Relaxed structures from a DFT study of the etch step (*Si)(*SiH)2SiCl + Cl(g) → (*SiH)2SiCl2 + *Si• (Cl• breaking the Si-Si back bond) on Si(110), with one H on each top Si atom

They can include metastable forms and reference structures, such as a clean host or a free molecule. Learned potentials proposed many of the starting structures, and made any amorphous part.

A slab (ClH23Si60), relaxed in r2SCAN+rVV10 with the first 24 atoms held:
84
Lattice="11.531 0 0 0 10.8715 0 0 0 22.5" pbc="T T F"
H 0 0.874 6
H 3.844 0.874 6
H 7.687 0.874 6
H 1.922 3.203 6
H 5.766 3.203 6
H 9.609 3.203 6
H 0 6.309 6
H 3.844 6.309 6
H 7.687 6.309 6
H 1.922 8.639 6
H 5.766 8.639 6
H 9.609 8.639 6
Si 0 0 7.214
Si 3.844 0 7.214
Si 7.687 0 7.214
Si 1.922 4.077 7.214
Si 5.766 4.077 7.214
Si 9.609 4.077 7.214
Si 0 5.436 7.214
Si 3.844 5.436 7.214
Si 7.687 5.436 7.214
Si 1.922 9.513 7.214
Si 5.766 9.513 7.214
Si 9.609 9.513 7.214
Si -0.001 1.362 9.126
Si 3.845 1.358 9.13
Si 7.688 1.357 9.13
Si 1.923 2.718 9.127
Si 5.766 2.715 9.129
Si 9.608 2.717 9.127
Si 0.001 6.793 9.128
Si 3.843 6.794 9.127
Si 7.686 6.795 9.128
Si 1.922 8.153 9.128
Si 5.766 8.154 9.129
Si 9.609 8.154 9.127
Si 0.001 0.005 11.045
Si 1.925 4.072 11.049
Si 9.607 4.073 11.047
Si 0.001 5.426 11.042
Si 3.844 5.434 11.045
Si 7.686 5.433 11.044
Si 1.919 9.517 11.043
Si 5.766 9.517 11.047
Si 9.612 9.515 11.042
Si 3.844 0.003 11.053
Si 7.689 0.004 11.053
Si 5.765 4.074 11.053
Si 0 1.357 12.971
Si 3.842 1.352 12.985
Si 7.691 1.353 12.983
Si 1.923 2.718 12.974
Si 5.766 2.71 12.977
Si 9.609 2.718 12.972
Si 0 6.781 12.959
Si 3.843 6.806 12.952
Si 7.688 6.805 12.95
Si 1.914 8.147 12.953
Si 9.619 8.147 12.952
Si 5.766 8.162 12.968
Si 1.924 4.087 14.882
Si 5.764 4.136 14.851
Si 9.605 4.086 14.882
Si -0.001 5.426 14.879
Si 3.83 5.452 14.869
Si 7.699 5.452 14.868
Si 1.915 9.497 14.868
Si 5.768 9.52 14.89
Si 9.617 9.498 14.867
Si 0.001 10.849 14.873
Si 3.83 10.842 14.889
Si 7.703 10.843 14.888
H 0.002 0.845 16.09
H 3.783 0.823 16.111
H 7.748 0.822 16.111
H 1.936 3.221 16.1
H 9.593 3.218 16.098
H 3.848 6.317 16.088
H 7.681 6.316 16.087
H 11.528 6.309 16.085
H 1.907 8.618 16.077
H 5.77 8.634 16.094
H 9.626 8.62 16.077
Cl 5.764 3.01 16.614

A slab (ClH23Si60), relaxed in r2SCAN+rVV10 with the first 24 atoms held:
84
Lattice="11.531 0 0 0 10.8715 0 0 0 25" pbc="T T F"
H 0 0.874 6
H 3.844 0.874 6
H 7.687 0.874 6
H 1.922 3.203 6
H 5.766 3.203 6
H 9.609 3.203 6
H 0 6.309 6
H 3.844 6.309 6
H 7.687 6.309 6
H 1.922 8.639 6
H 5.766 8.639 6
H 9.609 8.639 6
Si 0 0 7.214
Si 3.844 0 7.214
Si 7.687 0 7.214
Si 1.922 4.077 7.214
Si 5.766 4.077 7.214
Si 9.609 4.077 7.214
Si 0 5.436 7.214
Si 3.844 5.436 7.214
Si 7.687 5.436 7.214
Si 1.922 9.513 7.214
Si 5.766 9.513 7.214
Si 9.609 9.513 7.214
Si 0 1.361 9.127
Si 3.844 1.358 9.13
Si 7.687 1.358 9.13
Si 1.923 2.717 9.127
Si 5.765 2.717 9.129
Si 9.608 2.717 9.127
Si 0 6.795 9.128
Si 3.844 6.795 9.127
Si 7.686 6.795 9.127
Si 1.922 8.154 9.128
Si 5.765 8.155 9.13
Si 9.609 8.154 9.128
Si 0 0.006 11.046
Si 1.923 4.072 11.048
Si 9.607 4.072 11.048
Si 0 5.427 11.042
Si 3.844 5.433 11.044
Si 7.687 5.433 11.044
Si 1.92 9.517 11.043
Si 5.765 9.518 11.048
Si 9.611 9.517 11.043
Si 3.843 0.004 11.054
Si 7.687 0.004 11.054
Si 5.765 4.075 11.052
Si 0 1.358 12.972
Si 3.84 1.353 12.985
Si 7.691 1.354 12.984
Si 1.922 2.718 12.972
Si 5.765 2.71 12.977
Si 9.609 2.718 12.972
Si 0 6.782 12.958
Si 3.842 6.806 12.951
Si 7.688 6.806 12.951
Si 1.913 8.149 12.953
Si 9.618 8.149 12.953
Si 5.765 8.163 12.969
Si 5.766 4.136 14.849
Si 1.924 4.086 14.882
Si 9.607 4.086 14.882
Si 0 5.427 14.879
Si 3.83 5.451 14.867
Si 7.701 5.452 14.868
Si 1.914 9.5 14.867
Si 5.765 9.52 14.89
Si 9.615 9.5 14.867
Si 3.83 10.844 14.89
Si 7.7 10.845 14.889
Si 0 10.851 14.875
H 0 0.846 16.093
H 3.784 0.826 16.111
H 7.745 0.826 16.11
H 1.935 3.219 16.098
H 9.597 3.218 16.098
H 0 6.309 16.086
H 3.852 6.317 16.085
H 7.679 6.317 16.086
H 1.906 8.62 16.076
H 5.766 8.631 16.092
H 9.623 8.621 16.076
Cl 5.765 3.011 16.613

A slab (Cl2H23Si60, net moment 1 μB), relaxed in r2SCAN+rVV10 with the first 24 atoms held:
85
Lattice="11.531 0 0 0 10.8715 0 0 0 25" pbc="T T F"
H 0 0.874 6
H 3.844 0.874 6
H 7.687 0.874 6
H 1.922 3.203 6
H 5.766 3.203 6
H 9.609 3.203 6
H 0 6.309 6
H 3.844 6.309 6
H 7.687 6.309 6
H 1.922 8.639 6
H 5.766 8.639 6
H 9.609 8.639 6
Si 0 0 7.214
Si 3.844 0 7.214
Si 7.687 0 7.214
Si 1.922 4.077 7.214
Si 5.766 4.077 7.214
Si 9.609 4.077 7.214
Si 0 5.436 7.214
Si 3.844 5.436 7.214
Si 7.687 5.436 7.214
Si 1.922 9.513 7.214
Si 5.766 9.513 7.214
Si 9.609 9.513 7.214
Si 0 1.361 9.127
Si 3.844 1.358 9.13
Si 7.687 1.358 9.132
Si 1.923 2.717 9.127
Si 5.766 2.717 9.131
Si 9.608 2.717 9.129
Si -0.001 6.793 9.129
Si 3.845 6.794 9.129
Si 7.687 6.797 9.122
Si 1.922 8.152 9.127
Si 5.765 8.156 9.129
Si 9.609 8.154 9.127
Si 0.002 0.003 11.044
Si 1.923 4.07 11.05
Si 0.001 5.426 11.043
Si 3.843 5.432 11.046
Si 7.687 5.432 11.035
Si 1.92 9.513 11.043
Si 5.765 9.518 11.047
Si 9.611 9.518 11.042
Si 3.842 0.002 11.052
Si 7.687 0.006 11.058
Si 5.765 4.074 11.056
Si 9.608 4.072 11.053
Si 7.688 6.821 12.937
Si 0.004 1.349 12.973
Si 3.836 1.347 12.987
Si 7.691 1.349 12.997
Si 1.922 2.716 12.974
Si 5.763 2.704 12.978
Si 9.612 2.709 12.972
Si 0 6.78 12.96
Si 3.842 6.804 12.953
Si 1.913 8.149 12.956
Si 5.759 8.168 12.97
Si 9.623 8.154 12.953
Si 7.701 5.39 14.769
Si 1.923 4.084 14.886
Si 5.752 4.13 14.859
Si 9.62 4.08 14.889
Si 0.004 5.432 14.885
Si 3.826 5.457 14.875
Si 1.915 9.498 14.873
Si 5.763 9.513 14.898
Si 9.617 9.492 14.875
Si 3.83 10.841 14.893
Si 7.7 10.834 14.901
Si 11.53 10.846 14.879
H 0 0.849 16.091
H 3.785 0.828 16.111
H 7.746 0.819 16.12
H 1.934 3.217 16.102
H 9.577 3.22 16.108
H 0 6.31 16.093
H 3.848 6.32 16.093
H 1.908 8.614 16.078
H 5.758 8.612 16.089
H 9.628 8.599 16.073
Cl 5.778 3.007 16.613
H 7.654 6.454 16.834
Cl 7.642 6.949 18.053

A slab (Cl2H23Si60, net moment 1 μB), relaxed in r2SCAN+rVV10 with the first 24 atoms held:
85
Lattice="11.531 0 0 0 10.8715 0 0 0 25" pbc="T T F"
H 0 0.874 6
H 3.844 0.874 6
H 7.687 0.874 6
H 1.922 3.203 6
H 5.766 3.203 6
H 9.609 3.203 6
H 0 6.31 6
H 3.844 6.31 6
H 7.687 6.31 6
H 1.922 8.639 6
H 5.766 8.639 6
H 9.609 8.639 6
Si 0 0 7.214
Si 3.844 0 7.214
Si 7.687 0 7.214
Si 1.922 4.077 7.214
Si 5.766 4.077 7.214
Si 9.609 4.077 7.214
Si 0 5.436 7.214
Si 3.844 5.436 7.214
Si 7.687 5.436 7.214
Si 1.922 9.513 7.214
Si 5.766 9.513 7.214
Si 9.609 9.513 7.214
Si 0 1.36 9.128
Si 3.843 1.357 9.133
Si 7.689 1.357 9.133
Si 1.923 2.716 9.128
Si 5.766 2.711 9.12
Si 9.608 2.716 9.128
Si 0 6.792 9.13
Si 3.844 6.797 9.13
Si 7.688 6.796 9.13
Si 1.921 8.154 9.128
Si 5.766 8.156 9.13
Si 9.611 8.154 9.128
Si 0 0.007 11.05
Si 1.925 4.073 11.048
Si 5.765 4.078 11.032
Si 9.605 4.073 11.048
Si 0 5.425 11.046
Si 3.845 5.432 11.046
Si 7.686 5.431 11.046
Si 1.916 9.511 11.048
Si 5.765 9.518 11.048
Si 9.615 9.511 11.048
Si 3.841 -0.001 11.056
Si 7.69 -0.001 11.056
Si 5.765 2.675 12.892
Si 0 1.374 12.967
Si 3.843 1.351 12.992
Si 7.688 1.352 12.993
Si 1.934 2.719 12.972
Si 9.597 2.72 12.972
Si 0 6.77 12.97
Si 3.854 6.796 12.956
Si 7.677 6.796 12.956
Si 1.915 8.138 12.958
Si 9.615 8.138 12.958
Si 5.765 8.165 12.968
Si 1.944 4.068 14.892
Si 9.588 4.068 14.892
Si 0 5.396 14.883
Si 1.906 9.507 14.863
Si 5.765 9.51 14.895
Si 9.625 9.507 14.863
Si 3.83 10.836 14.893
Si 7.7 10.836 14.893
Si 0 10.867 14.861
Si 3.718 5.61 14.98
Si 7.813 5.61 14.98
Si 5.765 4.934 15.949
H 3.276 6.647 15.962
H 8.255 6.648 15.962
H 3.778 0.809 16.12
H 7.751 0.808 16.121
H 0 0.854 16.085
H 1.952 3.198 16.106
H 9.579 3.198 16.106
H 0.001 6.275 16.092
H 5.765 8.61 16.089
H 1.872 8.657 16.09
H 9.659 8.657 16.09
Cl 5.765 2.902 16.366
Cl 5.765 5.842 17.816
